Relaxed point defects in CaInN (P4/nmm)

Each is one defect in a periodic cell, named by the atoms that it adds and removes. Nearby atoms may have rearranged, and its site needn't be the most stable one. Unless it was free, the lattice is the bulk crystal's, which may come from another functional.

One N vacancy (Ca16In16N15), relaxed in r2SCAN+rVV10:
47
Lattice="-7.2748 -7.2748 0 0 7.2748 8.1708 -14.5496 14.5496 16.3416" pbc="T T T"
N -6.365 -2.775 2.853
N -2.682 0.909 2.853
Ca -8.304 -4.427 3.019
Ca -4.56 -0.896 3.007
Ca -6.365 0.909 5.186
Ca -2.728 4.547 5.248
N -8.191 -0.917 5.351
N -4.54 2.735 5.351
In -8.129 2.673 7.43
In -4.602 2.673 7.43
In -0.855 6.42 7.43
In -4.537 6.355 7.451
In -13.64 0.909 8.918
In -9.964 0.909 8.943
In -10.003 4.547 8.898
In -6.365 4.507 8.943
N -10.003 4.547 11.003
N -13.64 4.593 11.024
N -10.049 8.184 11.024
N -6.365 8.184 10.998
Ca -15.446 2.715 11.178
Ca -11.834 2.715 11.178
Ca -11.702 6.245 11.189
Ca -8.171 6.378 11.178
Ca -10.008 8.184 13.375
Ca -10.003 11.822 13.419
Ca -6.365 11.826 13.375
N -15.436 6.388 13.531
N -11.844 6.388 13.531
N -11.844 9.98 13.531
N -8.191 10.01 13.522
Ca -13.64 8.184 13.554
In -15.469 10.013 15.622
In -11.811 10.013 15.622
In -8.194 13.63 15.622
In -11.876 13.695 15.601
In -17.317 8.184 17.114
In -17.278 11.822 17.069
In -13.64 11.861 17.114
In -20.915 8.184 17.302
N -17.278 11.822 19.174
Ca -18.976 10.123 19.36
Ca -15.579 13.52 19.36
Ca -17.273 15.459 21.546
Ca -13.64 19.092 21.546
N -19.089 13.633 21.693
N -15.436 17.255 21.702
